Relaxed point defects in TaZrCuS5 (Cmc21)

Each is one defect in a periodic cell, named by the atoms that it adds and removes. Nearby atoms may have rearranged, and its site needn't be the most stable one. Unless it was free, the lattice is the bulk crystal's, which may come from another functional.

One Cu vacancy (Cu9S50Ta10Zr10), relaxed in r2SCAN:
79
Lattice="-8.9204 -6.4916 0 17.8408 0 0 0 0 15.5491" pbc="T T T"
S 0 -2.071 1.016
S 3.565 -2.057 1.004
S 7.141 -2.052 1.004
S 10.7 -2.052 1.004
S 14.276 -2.057 1.004
Ta 5.326 -3.674 1.627
Ta 8.92 -3.747 1.636
Ta 12.515 -3.674 1.627
Ta -1.75 -3.737 1.711
Ta 1.75 -3.737 1.711
S -7.133 -5.352 1.992
S -3.587 -5.358 1.981
S 3.587 -5.358 1.981
S 7.133 -5.352 1.992
S 0 -5.283 2.157
S 8.92 -2.681 3.845
Cu -3.572 -4.175 3.88
Cu 3.572 -4.175 3.88
Cu 7.139 -4.152 3.884
Cu 10.701 -4.152 3.884
S -1.793 -2.724 3.857
S 1.793 -2.724 3.857
S 5.351 -2.689 3.859
S 12.49 -2.689 3.859
S -3.594 -5.466 5.741
S 0 -5.452 5.729
S 3.594 -5.466 5.741
S -7.143 -5.434 5.75
S 7.143 -5.434 5.75
Zr -1.744 -3.829 6.206
Zr 1.744 -3.829 6.206
Zr 5.342 -3.761 6.269
Zr 12.499 -3.761 6.269
Zr 8.92 -3.746 6.259
S 0 -2.092 7.013
S 3.546 -2.071 7.021
S 14.295 -2.071 7.021
S 7.132 -2.044 7.026
S 10.708 -2.044 7.026
S -5.357 -4.416 8.779
S -1.794 -4.437 8.769
S 1.794 -4.437 8.769
S 5.357 -4.416 8.779
S 8.92 -4.413 8.775
Ta 0 -2.839 9.379
Ta 7.133 -2.764 9.4
Ta 10.708 -2.764 9.4
Ta -3.556 -2.748 9.391
Ta 3.556 -2.748 9.391
S 1.766 -1.137 9.766
S 5.347 -1.114 9.77
S 8.92 -1.114 9.764
S 12.494 -1.114 9.77
S 16.075 -1.137 9.766
S -3.567 -3.799 11.616
S 0 -3.817 11.625
S 3.567 -3.799 11.616
S 7.136 -3.783 11.626
S 10.705 -3.783 11.626
Cu -1.777 -2.343 11.655
Cu 1.777 -2.343 11.655
Cu 5.345 -2.327 11.655
Cu 8.92 -2.318 11.652
Cu 12.495 -2.327 11.655
S 1.773 -1.065 13.522
S 16.068 -1.065 13.522
S 5.333 -1.044 13.52
S 8.92 -1.028 13.512
S 12.508 -1.044 13.52
Zr -3.554 -2.747 14.045
Zr 3.554 -2.747 14.045
Zr 0 -2.77 14.069
Zr 7.131 -2.701 14.054
Zr 10.71 -2.701 14.054
S -5.362 -4.43 14.798
S -1.783 -4.449 14.824
S 1.783 -4.449 14.824
S 5.362 -4.43 14.798
S 8.92 -4.421 14.792
